Relaxed point defects in CdAlSbSe (R3m)

Each is one defect in a periodic cell, named by the atoms that it adds and removes. Nearby atoms may have rearranged, and its site needn't be the most stable one. Unless it was free, the lattice is the bulk crystal's, which may come from another functional.

C in place of one Al atom (Al11CCd12Sb12Se12, atomic moments summing to 0.5 μB), relaxed in HSE06:
48
Lattice="-8.6993 2.5113 -7.0821 -2.1748 -8.7895 -7.0821 -10.8742 1.2556 7.0821" pbc="T T T"
Al -10.904 -3.745 -10.706
Sb -8.751 -5.056 -9.821
Sb -13.109 -5.007 -9.831
Cd -17.458 -4.993 -7.13
Cd -4.352 -5.022 -7.08
Cd -15.218 -1.256 -7.06
Cd -6.522 -1.266 -7.078
Cd -10.85 -1.232 -7.079
Cd -12.989 -5.059 -7.036
Cd -8.772 -5.069 -7.021
Se -15.249 -6.259 -6.119
Se -6.539 -6.276 -6.061
Se -13.03 -2.517 -6.081
Se -8.703 -2.532 -6.061
Se -10.821 1.283 -6.085
Se -17.404 -2.517 -6.05
Se -10.889 -6.289 -5.772
Al -15.136 -6.259 -3.688
Al -13.018 -2.577 -3.654
Al -15.262 1.31 -3.652
C -10.891 -6.291 -3.641
Al -6.626 -6.26 -3.633
Al -8.732 -2.613 -3.633
Al -17.438 -2.537 -3.617
Al -4.323 -2.501 -3.643
Al -6.518 1.213 -3.621
Al -10.851 1.266 -3.643
Sb -8.964 -7.367 -2.854
Sb -10.86 -4.083 -2.855
Sb -15.228 -3.764 -2.783
Sb -6.5 -3.756 -2.762
Sb -2.117 -3.713 -2.783
Sb -17.396 -0.009 -2.782
Sb -13.044 -0.001 -2.818
Sb -4.272 0.015 -2.782
Sb -8.714 -0.065 -2.748
Cd -12.988 -7.506 -0.077
Cd -10.876 -3.836 -0.05
Cd -13.03 0.009 -0.029
Cd -4.314 0.003 0.004
Cd -8.697 0.066 0.047
Se -13.063 -5.025 1.022
Se -15.212 -1.253 1.006
Se -10.869 -1.29 0.964
Se -6.517 -1.242 1.003
Se -17.403 2.492 1.025
Al -10.81 -1.192 3.394
Sb -10.623 1.399 4.192

C in place of one Al atom (Al11CCd12Sb12Se12, charge -1), loosely relaxed in HSE06:
48
Lattice="-8.6993 2.5113 -7.0821 -2.1748 -8.7895 -7.0821 -10.8742 1.2556 7.0821" pbc="T T T"
Al -10.897 -3.749 -10.73
Sb -8.714 -5.051 -9.905
Sb -13.118 -5.002 -9.885
Cd -12.936 -5.086 -7.112
Cd -8.804 -5.101 -7.131
Cd -17.374 -5.035 -7.085
Cd -4.359 -5.03 -7.067
Cd -10.852 -1.273 -7.063
Cd -6.521 -1.285 -7.067
Cd -15.186 -1.253 -7.046
Se -15.177 -6.274 -6.059
Se -6.563 -6.266 -6.071
Se -13.023 -2.552 -6.059
Se -8.693 -2.578 -6.074
Se -17.376 -2.515 -6.066
Se -10.87 1.242 -6.063
Se -10.869 -6.293 -6.012
Al -15.086 -6.288 -3.625
C -10.878 -6.297 -3.589
Al -6.649 -6.27 -3.634
Al -8.738 -2.654 -3.638
Al -12.971 -2.604 -3.618
Al -17.399 -2.529 -3.645
Al -4.309 -2.507 -3.627
Al -10.861 1.246 -3.627
Al -6.508 1.197 -3.645
Al -15.251 1.343 -3.617
Sb -8.958 -7.354 -2.772
Sb -10.832 -4.106 -2.773
Sb -15.21 -3.77 -2.77
Sb -6.485 -3.763 -2.755
Sb -2.103 -3.728 -2.77
Sb -8.704 -0.102 -2.805
Sb -17.38 -0.013 -2.769
Sb -13.05 -0.018 -2.797
Sb -4.266 0.015 -2.769
Cd -10.855 -3.758 -0.006
Cd -12.999 0.013 -0.005
Cd -4.342 0.003 0.02
Cd -8.681 0.102 -0.032
Se -13.052 -5.017 1.009
Se -15.195 -1.257 1.021
Se -10.832 -1.24 1.024
Se -6.533 -1.241 1.024
Se -17.385 2.481 1.012
Al -10.797 -1.155 3.457
Sb -10.596 1.402 4.303
Cd -10.865 1.246 7.065

Ru in place of one Al atom (Al11Cd12RuSb12Se12, charge -1, atomic moments summing to 1.5 μB), loosely relaxed in r2SCAN:
48
Lattice="-8.6993 2.5113 -7.0821 -2.1748 -8.7895 -7.0821 -10.8742 1.2556 7.0821" pbc="T T T"
Cd -10.869 -6.278 -14.135
Al -10.893 -3.739 -10.717
Sb -13.093 -4.994 -9.877
Sb -8.713 -5.034 -9.899
Cd -17.366 -5.055 -7.11
Cd -13.04 -4.998 -7.105
Cd -8.695 -5.025 -7.132
Cd -4.353 -5.021 -7.077
Cd -15.231 -1.264 -7.08
Cd -10.88 -1.26 -7.063
Cd -6.525 -1.261 -7.077
Se -10.877 -6.282 -6.218
Se -6.544 -6.279 -6.078
Se -17.411 -2.522 -6.088
Se -13.058 -2.5 -6.053
Se -8.706 -2.534 -6.076
Se -15.194 -6.268 -6.041
Se -10.874 1.252 -6.046
Ru -10.869 -6.279 -3.786
Al -17.411 -2.523 -3.67
Al -15.148 -6.266 -3.609
Al -6.613 -6.304 -3.644
Al -8.763 -2.582 -3.643
Al -13.036 -2.49 -3.613
Al -4.354 -2.517 -3.633
Al -15.197 1.25 -3.612
Al -6.509 1.22 -3.634
Al -10.858 1.261 -3.613
Sb -8.819 -7.556 -2.793
Sb -10.952 -3.867 -2.792
Sb -6.538 -3.78 -2.778
Sb -15.231 -3.74 -2.771
Sb -2.151 -3.728 -2.761
Sb -8.695 -0.059 -2.792
Sb -17.378 -0.027 -2.771
Sb -4.303 -0.004 -2.761
Sb -13.028 0.009 -2.743
Cd -10.883 -3.727 -0.027
Cd -13.015 0.017 0.027
Cd -8.67 -0.007 -0.021
Cd -4.354 -0.011 0.02
Se -13.056 -5.006 1.028
Se -15.215 -1.252 1.024
Se -6.517 -1.275 1.03
Se -10.847 -1.239 1.041
Se -17.386 2.494 1.029
Al -10.823 -1.202 3.473
Sb -10.739 1.33 4.343

Ru in place of one Al atom (Al11Cd12RuSb12Se12, charge +1), loosely relaxed in r2SCAN:
48
Lattice="-8.6993 2.5113 -7.0821 -2.1748 -8.7895 -7.0821 -10.8742 1.2556 7.0821" pbc="T T T"
Cd -10.858 -6.272 -14.13
Al -10.889 -3.748 -10.7
Sb -8.723 -5.038 -9.851
Sb -13.084 -5.014 -9.839
Cd -13.073 -4.993 -7.065
Cd -8.67 -5.004 -7.082
Cd -4.352 -5.022 -7.061
Cd -6.526 -1.261 -7.061
Cd -10.859 -1.24 -7.055
Cd -17.434 -5.005 -7.039
Cd -15.206 -1.247 -7.024
Se -15.24 -6.274 -6.091
Se -6.535 -6.273 -6.051
Se -10.852 1.27 -6.06
Se -10.876 -6.279 -6.032
Se -17.39 -2.511 -6.043
Se -13.027 -2.506 -6.045
Se -8.701 -2.521 -6.048
Ru -10.918 -6.304 -3.686
Al -15.229 -6.236 -3.667
Al -6.55 -6.227 -3.634
Al -8.667 -2.56 -3.63
Al -17.41 -2.522 -3.614
Al -13.052 -2.52 -3.624
Al -4.328 -2.502 -3.643
Al -6.515 1.232 -3.618
Al -15.232 1.254 -3.625
Al -10.865 1.262 -3.626
Sb -8.795 -7.469 -2.776
Sb -10.866 -3.885 -2.773
Sb -15.227 -3.755 -2.752
Sb -2.158 -3.739 -2.75
Sb -17.386 -0.015 -2.752
Sb -13.036 0.006 -2.765
Sb -8.71 -0.033 -2.757
Sb -4.318 -0.006 -2.751
Sb -6.49 -3.749 -2.721
Cd -10.874 -3.812 0.047
Cd -13.057 -0.007 0.004
Cd -8.684 -0.034 0.018
Cd -4.331 0.007 0.026
Se -13.064 -5.029 1.033
Se -15.228 -1.259 1.023
Se -10.876 -1.275 0.99
Se -6.509 -1.241 1.037
Se -17.409 2.499 1.033
Al -10.835 -1.285 3.414
Sb -10.84 1.273 4.288

Ru in place of one Al atom (Al11Cd12RuSb12Se12, charge -3, atomic moments summing to 1.5 μB), loosely relaxed in r2SCAN:
48
Lattice="-8.6993 2.5113 -7.0821 -2.1748 -8.7895 -7.0821 -10.8742 1.2556 7.0821" pbc="T T T"
Al -10.921 -3.785 -10.68
Sb -8.659 -5.005 -9.946
Sb -13.103 -5.012 -9.77
Cd -17.389 -5.068 -7.243
Cd -8.461 -4.887 -7.198
Cd -8.754 2.48 -7.067
Cd -10.884 -1.251 -7.044
Cd -13.004 -5.034 -6.943
Se -10.659 -6.157 -6.485
Se -6.458 -6.284 -6.052
Se -17.399 -2.511 -6.144
Se -15.232 -6.262 -6
Se -13.062 -2.474 -6.026
Se -8.669 -2.455 -6.049
Se -10.906 1.234 -5.958
Ru -11.041 -6.379 -4.11
Al -17.371 -2.499 -3.736
Al -6.623 -6.351 -3.609
Al -15.172 -6.319 -3.562
Al -8.807 -2.565 -3.605
Al -12.97 -2.534 -3.575
Al -4.372 -2.53 -3.613
Al -6.558 1.216 -3.599
Al -15.199 1.326 -3.575
Al -10.876 1.247 -3.524
Sb -8.96 -7.43 -2.934
Sb -10.907 -4.053 -2.93
Sb -15.222 -3.754 -2.787
Sb -6.555 -3.79 -2.798
Sb -17.383 -0.012 -2.786
Sb -2.181 -3.776 -2.745
Sb -8.709 -0.058 -2.681
Sb -13.058 -0.011 -2.712
Sb -4.357 -0.011 -2.744
Cd -10.913 -3.734 -0.159
Cd -15.17 -3.761 -0.003
Cd -6.522 -3.77 -0.021
Cd -17.369 0.044 -0.002
Cd -4.348 -0.015 0.038
Cd -12.989 0.034 0.067
Cd -8.684 0.039 0.147
Se -15.209 -1.247 1.042
Se -13.048 -5.032 1.064
Se -10.864 -1.271 1.084
Se -6.494 -1.292 1.056
Se -17.405 2.517 1.063
Al -10.878 -1.195 3.522
Sb -10.78 1.307 4.339

Ru in place of one Al atom (Al11Cd12RuSb12Se12, charge -2, atomic moments summing to 2.2 μB), loosely relaxed in r2SCAN:
48
Lattice="-8.6993 2.5113 -7.0821 -2.1748 -8.7895 -7.0821 -10.8742 1.2556 7.0821" pbc="T T T"
Al -10.879 -3.8 -10.74
Sb -13.055 -5.039 -9.875
Sb -8.668 -5.021 -9.901
Cd -17.342 -5.059 -7.145
Cd -13.026 -5.045 -7.092
Cd -8.715 -5.048 -7.125
Cd -15.216 -1.266 -7.089
Cd -10.884 -1.291 -7.066
Se -10.865 -6.288 -6.203
Se -6.526 -6.283 -6.077
Se -17.393 -2.525 -6.088
Se -8.691 -2.534 -6.077
Se -15.204 -6.29 -6.027
Se -13.062 -2.532 -6.048
Se -10.91 1.219 -6.042
Ru -10.892 -6.304 -3.756
Al -17.366 -2.512 -3.671
Al -6.539 1.243 -3.657
Al -15.206 -6.341 -3.587
Al -6.56 -6.33 -3.633
Al -13.001 -2.542 -3.599
Al -8.746 -2.544 -3.632
Al -4.369 -2.539 -3.63
Al -10.899 1.222 -3.61
Al -15.213 1.288 -3.597
Sb -8.767 -7.509 -2.813
Sb -10.874 -3.86 -2.812
Sb -15.213 -3.79 -2.778
Sb -6.537 -3.792 -2.785
Sb -2.195 -3.805 -2.767
Sb -17.397 -0.011 -2.778
Sb -8.699 -0.026 -2.792
Sb -4.378 -0.024 -2.764
Sb -13.068 -0.027 -2.746
Cd -10.865 -3.728 -0.063
Cd -15.21 -3.782 -0.003
Cd -17.394 -0.002 -0.003
Cd -13.005 0.008 0.025
Cd -8.695 0.008 -0.008
Cd -4.372 -0.013 0.017
Cd -0.039 -0.04 -0.036
Se -13.038 -5.042 1.006
Se -15.214 -1.265 1.023
Se -6.534 -1.278 1.035
Se -17.395 2.508 1.007
Se -10.861 -1.26 1.054
Al -10.902 -1.238 3.495
Sb -10.826 1.264 4.302

Ru in place of one Al atom (Al11Cd12RuSb12Se12, atomic moments summing to 0.7 μB), loosely relaxed in r2SCAN:
48
Lattice="-8.6993 2.5113 -7.0821 -2.1748 -8.7895 -7.0821 -10.8742 1.2556 7.0821" pbc="T T T"
Al -10.884 -3.744 -10.699
Sb -13.069 -5.006 -9.83
Sb -8.726 -5.04 -9.835
Cd -17.416 -5.026 -7.094
Cd -8.717 -5.038 -7.055
Cd -4.352 -5.02 -7.064
Cd -15.229 -1.266 -7.057
Cd -6.527 -1.261 -7.065
Cd -10.869 -1.247 -7.054
Cd -13.02 -5.018 -7.046
Se -15.227 -6.263 -6.074
Se -6.533 -6.28 -6.055
Se -17.419 -2.525 -6.059
Se -13.05 -2.5 -6.052
Se -8.706 -2.526 -6.054
Se -10.847 1.271 -6.058
Se -10.879 -6.298 -5.977
Ru -10.833 -6.251 -3.605
Al -6.568 -6.285 -3.628
Al -15.198 -6.246 -3.647
Al -8.727 -2.552 -3.627
Al -17.426 -2.529 -3.627
Al -13.084 -2.461 -3.625
Al -4.352 -2.515 -3.629
Al -15.201 1.202 -3.63
Al -6.508 1.235 -3.622
Al -10.848 1.268 -3.622
Sb -8.764 -7.599 -2.811
Sb -10.967 -3.786 -2.799
Sb -6.532 -3.774 -2.752
Sb -15.237 -3.745 -2.758
Sb -2.157 -3.733 -2.752
Sb -17.388 -0.025 -2.759
Sb -8.691 -0.03 -2.756
Sb -4.312 -0.005 -2.754
Sb -13.02 0.021 -2.746
Cd -13.028 -7.521 -0.002
Cd -10.886 -3.777 -0.001
Cd -13.039 0.005 0.025
Cd -8.675 0.007 0.025
Cd -4.338 -0.001 0.025
Se -13.059 -5.022 1.036
Se -15.224 -1.255 1.029
Se -10.862 -1.262 1.01
Se -6.51 -1.27 1.025
Se -17.402 2.502 1.032
Al -10.833 -1.244 3.437
Sb -10.787 1.31 4.273

Ru in place of one Al atom (Al11Cd12RuSb12Se12, charge +2, atomic moments summing to 0.6 μB), loosely relaxed in r2SCAN:
48
Lattice="-8.6993 2.5113 -7.0821 -2.1748 -8.7895 -7.0821 -10.8742 1.2556 7.0821" pbc="T T T"
Cd -10.863 -6.276 -14.125
Al -10.872 -3.724 -10.716
Sb -13.079 -5.011 -9.832
Sb -8.732 -5.042 -9.843
Cd -13.083 -4.993 -7.058
Cd -8.666 -5.001 -7.073
Cd -17.441 -5.008 -7.015
Cd -4.37 -5.02 -7.049
Cd -6.533 -1.276 -7.049
Cd -15.202 -1.245 -7.024
Cd -10.861 -1.245 -7.049
Se -15.246 -6.279 -6.104
Se -17.392 -2.51 -6.057
Se -10.856 1.266 -6.068
Se -10.875 -6.278 -6.033
Se -6.545 -6.281 -6.042
Se -13.032 -2.511 -6.049
Se -8.714 -2.527 -6.04
Ru -10.909 -6.299 -3.689
Al -15.226 -6.22 -3.686
Al -6.535 -6.212 -3.634
Al -8.649 -2.553 -3.63
Al -17.405 -2.517 -3.638
Al -13.056 -2.507 -3.638
Al -4.322 -2.497 -3.649
Al -15.221 1.246 -3.637
Al -6.483 1.236 -3.634
Al -10.84 1.275 -3.645
Sb -8.813 -7.481 -2.767
Sb -10.886 -3.893 -2.768
Sb -13.024 0.013 -2.76
Sb -15.238 -3.756 -2.74
Sb -6.485 -3.744 -2.714
Sb -2.156 -3.728 -2.742
Sb -17.393 -0.02 -2.741
Sb -8.702 -0.03 -2.748
Sb -4.303 -0.006 -2.742
Cd -13.069 -0.015 0.008
Cd -8.688 -0.045 0.026
Cd -4.334 0.007 0.034
Cd -10.883 -3.818 0.068
Se -13.077 -5.033 1.023
Se -15.232 -1.261 1.022
Se -10.883 -1.281 0.978
Se -6.513 -1.242 1.033
Se -17.415 2.49 1.023
Al -10.824 -1.294 3.397
Sb -10.828 1.277 4.285

Ru in place of one Al atom (Al11Cd12RuSb12Se12, charge +1), relaxed in HSE06:
48
Lattice="-8.6993 2.5113 -7.0821 -2.1748 -8.7895 -7.0821 -10.8742 1.2556 7.0821" pbc="T T T"
Cd -10.853 -6.268 -14.13
Al -10.889 -3.75 -10.695
Sb -13.083 -5.015 -9.839
Sb -8.723 -5.038 -9.849
Cd -13.073 -4.994 -7.06
Cd -8.672 -5.006 -7.074
Cd -4.351 -5.019 -7.061
Cd -6.522 -1.261 -7.061
Cd -10.858 -1.239 -7.058
Cd -17.436 -5.002 -7.043
Cd -15.207 -1.247 -7.032
Se -15.241 -6.273 -6.09
Se -6.533 -6.275 -6.051
Se -10.851 1.271 -6.06
Se -10.88 -6.281 -6.005
Se -17.393 -2.511 -6.043
Se -13.029 -2.505 -6.047
Se -8.701 -2.52 -6.05
Ru -10.916 -6.303 -3.677
Al -15.225 -6.237 -3.663
Al -6.553 -6.232 -3.631
Al -8.671 -2.561 -3.63
Al -17.411 -2.522 -3.611
Al -13.048 -2.523 -3.624
Al -4.329 -2.503 -3.639
Al -6.516 1.232 -3.615
Al -15.233 1.259 -3.625
Al -10.869 1.259 -3.623
Sb -8.808 -7.464 -2.783
Sb -10.865 -3.897 -2.782
Sb -15.223 -3.754 -2.756
Sb -2.16 -3.739 -2.755
Sb -17.384 -0.012 -2.756
Sb -13.042 0.003 -2.772
Sb -8.709 -0.034 -2.758
Sb -4.317 -0.005 -2.756
Sb -6.494 -3.751 -2.729
Cd -10.873 -3.813 0.041
Cd -13.055 -0.006 0.003
Cd -8.686 -0.034 0.021
Cd -4.329 0.007 0.023
Se -13.062 -5.028 1.033
Se -15.225 -1.258 1.022
Se -10.876 -1.276 0.992
Se -6.51 -1.243 1.034
Se -17.408 2.5 1.032
Al -10.835 -1.282 3.418
Sb -10.823 1.282 4.281

Ru in place of one Al atom (Al11Cd12RuSb12Se12, atomic moments summing to 0.7 μB), loosely relaxed in HSE06:
48
Lattice="-8.6993 2.5113 -7.0821 -2.1748 -8.7895 -7.0821 -10.8742 1.2556 7.0821" pbc="T T T"
Al -10.883 -3.747 -10.701
Sb -13.065 -5.005 -9.82
Sb -8.724 -5.04 -9.827
Cd -21.719 -5.005 -7.079
Cd -17.413 -5.028 -7.097
Cd -4.352 -5.018 -7.065
Cd -15.237 -1.268 -7.067
Cd -6.524 -1.262 -7.066
Cd -10.869 -1.242 -7.055
Cd -13.019 -5.014 -7.036
Cd -8.714 -5.035 -7.046
Se -15.225 -6.264 -6.074
Se -6.531 -6.284 -6.056
Se -17.424 -2.527 -6.066
Se -13.055 -2.495 -6.06
Se -8.707 -2.52 -6.056
Se -10.843 1.273 -6.059
Se -10.879 -6.29 -5.966
Al -15.189 -6.252 -3.645
Al -6.572 -6.296 -3.627
Ru -10.822 -6.249 -3.602
Al -8.737 -2.551 -3.626
Al -17.429 -2.529 -3.63
Al -13.086 -2.464 -3.631
Al -4.354 -2.517 -3.63
Al -15.2 1.197 -3.635
Al -6.51 1.234 -3.623
Al -10.85 1.269 -3.62
Sb -8.769 -7.61 -2.808
Sb -10.975 -3.791 -2.802
Sb -6.539 -3.779 -2.759
Sb -15.237 -3.748 -2.758
Sb -2.157 -3.733 -2.752
Sb -17.388 -0.021 -2.761
Sb -4.311 -0.004 -2.754
Sb -13.021 0.015 -2.745
Sb -8.691 -0.028 -2.744
Cd -10.887 -3.775 -0.008
Cd -13.037 0.008 0.026
Cd -8.675 0.013 0.038
Cd -4.335 -0.004 0.025
Se -13.058 -5.018 1.031
Se -15.223 -1.255 1.024
Se -10.864 -1.261 1.01
Se -6.511 -1.275 1.018
Se -17.399 2.5 1.027
Al -10.833 -1.235 3.438
Sb -10.767 1.322 4.282

Ru in place of one Al atom (Al11Cd12RuSb12Se12, charge -1, atomic moments summing to 1.6 μB), loosely relaxed in HSE06:
48
Lattice="-8.6993 2.5113 -7.0821 -2.1748 -8.7895 -7.0821 -10.8742 1.2556 7.0821" pbc="T T T"
Cd -10.868 -6.277 -14.135
Al -10.889 -3.747 -10.725
Sb -13.092 -4.99 -9.873
Sb -8.702 -5.03 -9.894
Cd -17.368 -5.051 -7.113
Cd -13.032 -5.004 -7.098
Cd -8.699 -5.026 -7.127
Cd -4.351 -5.02 -7.076
Cd -15.229 -1.262 -7.083
Cd -10.877 -1.259 -7.061
Cd -6.523 -1.261 -7.076
Se -10.871 -6.278 -6.223
Se -6.542 -6.276 -6.082
Se -17.41 -2.521 -6.096
Se -13.06 -2.501 -6.061
Se -8.704 -2.533 -6.08
Se -15.196 -6.267 -6.039
Se -10.874 1.252 -6.047
Ru -10.861 -6.275 -3.775
Al -17.405 -2.519 -3.673
Al -15.14 -6.28 -3.604
Al -6.625 -6.316 -3.644
Al -8.779 -2.587 -3.642
Al -13.034 -2.494 -3.615
Al -4.357 -2.52 -3.63
Al -6.514 1.224 -3.642
Al -15.198 1.254 -3.615
Al -10.86 1.26 -3.612
Sb -8.828 -7.566 -2.78
Sb -10.964 -3.869 -2.781
Sb -6.548 -3.785 -2.78
Sb -15.225 -3.75 -2.771
Sb -2.151 -3.739 -2.76
Sb -8.691 -0.062 -2.789
Sb -17.381 -0.016 -2.77
Sb -4.311 -0.001 -2.759
Sb -13.035 0.005 -2.748
Cd -10.881 -3.73 -0.031
Cd -13.011 0.019 0.029
Cd -8.672 0.003 -0.014
Cd -4.352 -0.007 0.021
Se -13.054 -5.008 1.017
Se -15.212 -1.251 1.021
Se -6.518 -1.275 1.021
Se -10.848 -1.241 1.042
Se -17.387 2.496 1.017
Al -10.83 -1.186 3.477
Sb -10.717 1.344 4.358

Ru in place of one Al atom (Al11Cd12RuSb12Se12, charge -3, atomic moments summing to 1.7 μB), loosely relaxed in HSE06:
48
Lattice="-8.6993 2.5113 -7.0821 -2.1748 -8.7895 -7.0821 -10.8742 1.2556 7.0821" pbc="T T T"
Al -10.897 -3.799 -10.69
Sb -8.649 -4.998 -9.89
Sb -13.086 -5.016 -9.808
Cd -17.364 -5.052 -7.217
Cd -8.557 -4.943 -7.099
Cd -13.071 -5.015 -6.972
Cd -10.887 -1.264 -7.039
Se -10.793 -6.234 -6.564
Se -6.469 -6.277 -6.051
Se -17.391 -2.51 -6.095
Se -8.67 -2.468 -6.052
Se -15.254 -6.277 -5.996
Se -13.067 -2.482 -6.012
Se -10.9 1.239 -5.999
Ru -10.908 -6.3 -4.123
Al -17.358 -2.494 -3.679
Al -6.594 -6.344 -3.593
Al -12.969 -2.547 -3.553
Al -8.786 -2.541 -3.594
Al -4.379 -2.534 -3.598
Al -10.895 1.242 -3.555
Al -6.558 1.246 -3.608
Al -15.213 1.338 -3.552
Al -15.18 -6.349 -3.548
Sb -8.897 -7.422 -2.899
Sb -10.872 -3.995 -2.901
Sb -15.211 -3.779 -2.775
Sb -6.554 -3.788 -2.787
Sb -17.398 0.008 -2.775
Sb -2.193 -3.791 -2.748
Sb -13.069 -0.015 -2.724
Sb -8.708 -0.037 -2.728
Sb -4.376 -0.013 -2.745
Cd -10.879 -3.725 -0.137
Cd -15.154 -3.775 0.01
Cd -6.527 -3.77 -0.001
Cd -4.362 -0.009 0.044
Cd -17.369 0.058 0.011
Cd -12.992 0.029 0.058
Cd -8.701 -0.026 0.108
Se -13.024 -5.047 1.048
Se -15.216 -1.255 1.048
Se -17.404 2.539 1.048
Se -10.884 -1.286 1.087
Se -6.506 -1.289 1.071
Al -10.908 -1.191 3.534
Sb -10.715 1.341 4.221
Cd -10.914 1.229 6.988

Ru in place of one Al atom (Al11Cd12RuSb12Se12, charge -2, atomic moments summing to 2.3 μB), loosely relaxed in HSE06:
48
Lattice="-8.6993 2.5113 -7.0821 -2.1748 -8.7895 -7.0821 -10.8742 1.2556 7.0821" pbc="T T T"
Al -10.875 -3.806 -10.746
Sb -13.051 -5.036 -9.875
Sb -8.662 -5.02 -9.894
Cd -17.341 -5.056 -7.145
Cd -13.02 -5.05 -7.092
Cd -8.722 -5.052 -7.118
Cd -15.217 -1.266 -7.089
Cd -10.884 -1.293 -7.064
Se -10.866 -6.288 -6.213
Se -6.526 -6.282 -6.081
Se -17.394 -2.525 -6.091
Se -13.063 -2.535 -6.053
Se -8.691 -2.535 -6.081
Se -15.206 -6.291 -6.028
Se -10.909 1.22 -6.048
Ru -10.892 -6.305 -3.737
Al -17.364 -2.509 -3.669
Al -6.544 1.247 -3.664
Al -15.199 -6.351 -3.585
Al -6.565 -6.342 -3.632
Al -12.986 -2.548 -3.598
Al -8.758 -2.54 -3.632
Al -4.371 -2.541 -3.627
Al -10.902 1.222 -3.614
Al -15.209 1.302 -3.598
Sb -8.763 -7.507 -2.796
Sb -10.866 -3.86 -2.797
Sb -15.205 -3.793 -2.781
Sb -6.548 -3.799 -2.79
Sb -2.194 -3.815 -2.765
Sb -17.395 0.002 -2.781
Sb -13.075 -0.032 -2.751
Sb -8.697 -0.021 -2.792
Sb -4.386 -0.018 -2.765
Cd -10.862 -3.727 -0.063
Cd -15.209 -3.783 -0.004
Cd -17.395 -0.001 -0.004
Cd -13.006 0.007 0.024
Cd -8.697 0.017 -0.009
Cd -4.373 -0.012 0.019
Cd -0.036 -0.038 -0.036
Se -13.037 -5.042 0.996
Se -15.216 -1.266 1.02
Se -6.539 -1.279 1.029
Se -17.394 2.508 0.996
Se -10.862 -1.26 1.053
Al -10.909 -1.227 3.497
Sb -10.824 1.264 4.317

Ru in place of one Al atom (Al11Cd12RuSb12Se12, charge +2, atomic moments summing to 0.6 μB), loosely relaxed in HSE06:
48
Lattice="-8.6993 2.5113 -7.0821 -2.1748 -8.7895 -7.0821 -10.8742 1.2556 7.0821" pbc="T T T"
Cd -10.857 -6.272 -14.131
Al -10.871 -3.726 -10.719
Sb -13.079 -5.015 -9.822
Sb -8.731 -5.041 -9.834
Cd -8.674 -5.007 -7.06
Cd -17.444 -5.006 -7.022
Cd -13.08 -4.996 -7.047
Cd -4.367 -5.018 -7.048
Cd -6.53 -1.274 -7.048
Cd -15.205 -1.246 -7.027
Cd -10.861 -1.245 -7.048
Se -15.249 -6.276 -6.103
Se -17.398 -2.513 -6.064
Se -13.035 -2.511 -6.056
Se -10.854 1.267 -6.073
Se -10.88 -6.281 -6.001
Se -6.545 -6.281 -6.047
Se -8.713 -2.527 -6.046
Ru -10.905 -6.297 -3.685
Al -15.215 -6.227 -3.683
Al -6.539 -6.22 -3.637
Al -8.657 -2.551 -3.635
Al -17.403 -2.515 -3.643
Al -13.042 -2.515 -3.642
Al -4.321 -2.498 -3.648
Al -6.484 1.237 -3.636
Al -15.219 1.26 -3.642
Al -10.848 1.27 -3.647
Sb -8.838 -7.466 -2.772
Sb -10.884 -3.922 -2.771
Sb -13.037 0.003 -2.756
Sb -15.23 -3.758 -2.74
Sb -6.491 -3.746 -2.716
Sb -2.155 -3.731 -2.739
Sb -17.39 -0.012 -2.741
Sb -8.706 -0.028 -2.738
Sb -4.305 -0.004 -2.739
Cd -13.066 -0.013 0.012
Cd -8.691 -0.041 0.037
Cd -4.333 0.007 0.035
Cd -10.883 -3.819 0.062
Se -13.075 -5.033 1.018
Se -15.23 -1.26 1.017
Se -10.883 -1.283 0.978
Se -6.515 -1.245 1.026
Se -17.416 2.492 1.019
Al -10.824 -1.281 3.398
Sb -10.796 1.295 4.278

Rh in place of one Cd atom (Al12Cd11RhSb12Se12, charge +1, atomic moments summing to 1.7 μB), relaxed in r2SCAN:
48
Lattice="-8.6993 2.5113 -7.0821 -2.1748 -8.7895 -7.0821 -10.8742 1.2556 7.0821" pbc="T T T"
Al -10.861 -3.81 -10.789
Sb -13.045 -5.025 -9.891
Sb -8.706 -5.026 -9.839
Cd -13.035 -5.037 -7.095
Cd -4.35 -5.031 -7.074
Cd -10.88 -1.311 -7.141
Cd -6.535 -1.251 -7.077
Cd -8.77 -5.064 -7.043
Cd -17.348 -5.038 -7.038
Rh -8.754 2.48 -6.926
Se -10.816 1.292 -6.237
Se -6.545 -6.283 -6.089
Se -17.412 -2.519 -6.061
Se -13.059 -2.515 -6.098
Se -8.715 -2.528 -6.089
Se -15.175 -6.305 -6.002
Se -10.942 -6.317 -5.946
Al -6.519 -6.271 -3.666
Al -13.038 -2.504 -3.675
Al -8.692 -2.512 -3.666
Al -4.344 -2.507 -3.699
Al -15.212 1.261 -3.675
Al -10.826 1.284 -3.749
Al -6.559 1.291 -3.71
Al -15.23 -6.26 -3.56
Al -17.399 -2.512 -3.637
Al -10.841 -6.259 -3.492
Sb -6.517 -3.762 -2.8
Sb -2.189 -3.799 -2.839
Sb -15.214 -3.732 -2.762
Sb -17.366 -0.008 -2.765
Sb -13.012 0.021 -2.841
Sb -8.701 0.004 -2.809
Sb -4.389 0.006 -2.838
Sb -8.66 -7.552 -2.737
Sb -10.872 -3.725 -2.735
Cd -4.403 0.024 -0.06
Cd -6.54 -3.773 -0.02
Cd -10.865 -3.717 0.045
Cd -13.013 0.022 -0.04
Cd -8.708 0.023 -0.015
Se -13.04 -5.174 0.911
Se -17.526 2.596 0.907
Se -6.536 -1.258 0.984
Se -15.206 -1.243 0.965
Se -10.874 -1.201 1.077
Al -10.862 -1.266 3.519
Sb -10.897 1.244 4.575
